Relaxed surfaces of TaFeP (Pnma)

Miller indices refer to the conventional cell with roughly a = 6.0 Å, b = 3.5 Å, c = 6.9 Å. A slab's termination, or an adsorbate's site, needn't be the most stable one. Unless it was free, the lattice is the bulk crystal's, which may come from another functional.

A (210) slab (20 Fe, 20 P and 20 Ta atoms), relaxed in r2SCAN+rVV10:
60
Lattice="6.8622 0 0 0 9.3556 0 0 0 25.5498" pbc="T T F"
P 6.021 2.325 7.423
P 4.273 7.003 7.423
Ta 4.724 4.53 7.816
Ta 5.57 9.208 7.816
Fe 3.881 1.87 8.154
Fe 6.412 6.548 8.154
Fe 0.388 4.05 8.295
Fe 3.043 8.727 8.295
P 2.568 3.57 8.644
P 0.863 8.248 8.644
Ta 1.283 1.392 8.678
Ta 2.148 6.07 8.678
P 4.214 0.426 9.806
P 6.079 5.104 9.806
Ta 5.641 2.551 10.004
Ta 4.652 7.229 10.004
Fe 3.862 4.549 10.364
Fe 6.431 9.227 10.364
Fe 2.982 2.096 10.55
Fe 0.449 6.774 10.55
Ta 1.248 4.043 10.91
Ta 2.183 8.721 10.91
P 0.812 1.539 11.176
P 2.619 6.217 11.176
P 4.242 3.13 12.076
P 6.051 7.807 12.076
Ta 4.641 0.591 12.287
Ta 5.653 5.269 12.287
Fe 6.426 2.59 12.706
Fe 3.868 7.268 12.706
Fe 0.437 0.121 12.844
Fe 2.994 4.799 12.844
Ta 2.221 2.12 13.262
Ta 1.21 6.798 13.262
P 0.811 4.259 13.474
P 2.62 8.937 13.474
P 6.05 1.171 14.374
P 4.243 5.849 14.374
Ta 4.68 3.345 14.639
Ta 5.614 8.023 14.639
Fe 3.88 0.615 15
Fe 6.413 5.292 15
Fe 0.431 2.84 15.186
Fe 3 7.517 15.186
Ta 1.221 0.16 15.545
Ta 2.21 4.837 15.545
P 2.648 2.284 15.744
P 0.783 6.962 15.744
Ta 5.579 1.318 16.872
P 5.999 3.818 16.906
Ta 4.714 5.996 16.872
P 4.295 8.496 16.906
Fe 3.819 3.339 17.255
Fe 6.474 8.017 17.255
Fe 2.981 0.841 17.396
Fe 0.45 5.518 17.396
Ta 1.292 2.858 17.734
Ta 2.139 7.536 17.734
P 0.842 0.386 18.127
P 2.59 5.064 18.127

A (112) slab (20 Fe, 20 P and 20 Ta atoms), relaxed in r2SCAN+rVV10:
60
Lattice="7.0348 0 0 -3.4299 9.2094 0 0 0 25.261" pbc="T T F"
P -0.784 6.977 7.45
P 1.971 4.635 7.5
Fe 0.521 8.769 7.664
Ta 3.931 6.193 7.923
Ta 5.809 1.581 8.033
Fe 1.422 2.59 8.074
Fe 3.95 3.662 8.175
P 3.319 1.531 8.316
Ta -0.531 4.512 8.311
P 2.605 8.326 8.372
Ta -2.018 9.031 8.416
Fe 1.274 6.518 8.52
Fe -1.08 6.753 9.738
P 0.185 2.58 9.835
P 4.609 4.971 9.937
Ta 2.146 4.245 10.064
Ta 0.67 8.819 10.079
Fe 6.757 0.465 10.319
Fe 2.115 1.565 10.347
Ta 4.728 2.437 10.504
Ta 3.249 7.032 10.588
P 0.82 6.322 10.769
Fe -0.514 4.501 10.92
P -1.792 8.66 10.9
Fe 4.127 4.705 12.031
P 5.424 0.544 12.106
P 2.798 2.919 12.155
Ta 0.35 2.192 12.354
Ta -1.159 6.716 12.426
Fe 1.507 7.641 12.575
Fe -3.134 8.73 12.686
Ta 2.961 0.446 12.835
Ta 1.453 4.969 12.907
P -0.996 4.242 13.106
Fe 4.711 2.456 13.23
P 3.413 6.618 13.155
Fe 2.317 2.66 14.341
P 0.164 7.71 14.361
P 0.983 0.839 14.492
Ta 5.588 0.129 14.673
Ta 4.11 4.724 14.757
Fe -0.313 5.596 14.914
Fe 2.081 6.696 14.942
Ta -0.343 2.916 15.197
Ta -2.297 7.552 15.182
P 4.228 2.19 15.324
P 1.618 4.581 15.426
Fe 2.883 0.408 15.523
Fe 0.528 0.643 16.741
Ta 0.39 7.34 16.845
P -1.517 5.631 16.945
P 2.803 8.045 16.889
Ta 2.334 2.649 16.95
Fe 4.887 3.499 17.086
Fe 0.38 4.571 17.187
Ta 3.028 5.58 17.228
Ta 4.906 0.969 17.338
Fe -2.148 7.602 17.597
P 2.587 0.185 17.811
P -0.168 2.526 17.761

A (013) slab (24 Fe, 24 P and 24 Ta atoms), relaxed in r2SCAN+rVV10:
72
Lattice="6.067 0 0 0 12.6968 0 0 0 25.3664" pbc="T T F"
P 1.364 6.245 7.566
P 1.669 12.594 7.566
Ta 0.127 4.018 7.666
Ta 2.906 10.367 7.666
Fe 2.078 2.141 7.935
P 4.351 2.335 7.941
Fe 0.955 8.489 7.935
P 4.75 8.683 7.941
Fe 3.843 0.148 8.047
Fe 5.257 6.496 8.047
Ta 3.176 4.576 8.305
Ta 5.925 10.924 8.305
Ta 0.128 1.078 9.249
Ta 2.905 7.427 9.249
P 1.382 3.335 9.675
Fe 0.863 5.479 9.695
P 1.652 9.683 9.675
Fe 2.17 11.828 9.695
Fe 5.217 3.52 9.947
Fe 3.883 9.868 9.947
P 4.717 5.694 9.983
P 4.383 12.042 9.983
Ta 3.183 1.618 10.203
Ta 5.917 7.966 10.203
Ta 2.948 4.428 11.299
Ta 0.086 10.776 11.299
P 1.337 0.32 11.494
P 1.696 6.668 11.494
Fe 0.873 2.469 11.597
Fe 2.161 8.817 11.597
Fe 5.206 0.507 11.815
Fe 3.895 6.856 11.815
P 4.73 2.684 11.953
P 4.37 9.033 11.953
Ta 5.95 4.959 12.138
Ta 3.15 11.307 12.138
Ta 2.917 1.39 13.229
Ta 0.117 7.738 13.229
P 1.697 3.664 13.413
P 1.337 10.013 13.413
Fe 2.172 5.841 13.551
Fe 0.861 12.189 13.551
Fe 3.906 3.88 13.769
Fe 5.194 10.228 13.769
P 4.371 6.029 13.873
P 4.729 12.377 13.873
Ta 5.981 1.921 14.067
Ta 3.119 8.269 14.067
Ta 0.15 4.731 15.164
Ta 2.883 11.079 15.164
P 1.684 0.655 15.384
Fe 2.184 2.829 15.419
P 1.35 7.003 15.384
Fe 0.85 9.177 15.419
Fe 3.897 0.869 15.671
P 4.415 3.014 15.692
Fe 5.204 7.217 15.671
P 4.685 9.362 15.692
Ta 3.162 5.27 16.117
Ta 5.939 11.619 16.117
Ta 0.142 1.772 17.061
Ta 2.891 8.121 17.061
Fe 0.81 6.2 17.319
Fe 2.224 12.549 17.319
P 1.317 4.014 17.425
Fe 5.112 4.207 17.431
P 1.716 10.362 17.425
Fe 3.989 10.556 17.431
Ta 3.161 2.33 17.7
Ta 5.94 8.679 17.7
P 4.397 0.103 17.801
P 4.703 6.451 17.801

A (001) slab (8 Fe, 8 P and 8 Ta atoms), relaxed in r2SCAN+rVV10:
24
Lattice="3.5609 0 0 0 6.067 0 0 0 27.7514" pbc="T T F"
Fe 2.671 2.04 7.673
P 2.671 4.402 7.782
Ta 0.89 0.2 8.237
Ta 0.89 3.168 9.154
P 2.671 1.338 9.703
Fe 2.671 5.204 10.034
Fe 0.89 0.851 10.855
P 0.89 4.707 11.251
Ta 2.671 2.916 11.659
Ta 2.671 5.937 12.666
P 0.89 1.685 13.06
Fe 0.89 3.889 13.439
Fe 2.671 2.178 14.312
P 2.671 4.382 14.692
Ta 0.89 0.13 15.085
Ta 0.89 3.151 16.092
P 2.671 1.36 16.5
Fe 2.671 5.216 16.896
Fe 0.89 0.863 17.718
P 0.89 4.729 18.048
Ta 2.671 2.899 18.597
Ta 2.671 5.867 19.514
P 0.89 1.665 19.969
Fe 0.89 4.027 20.079
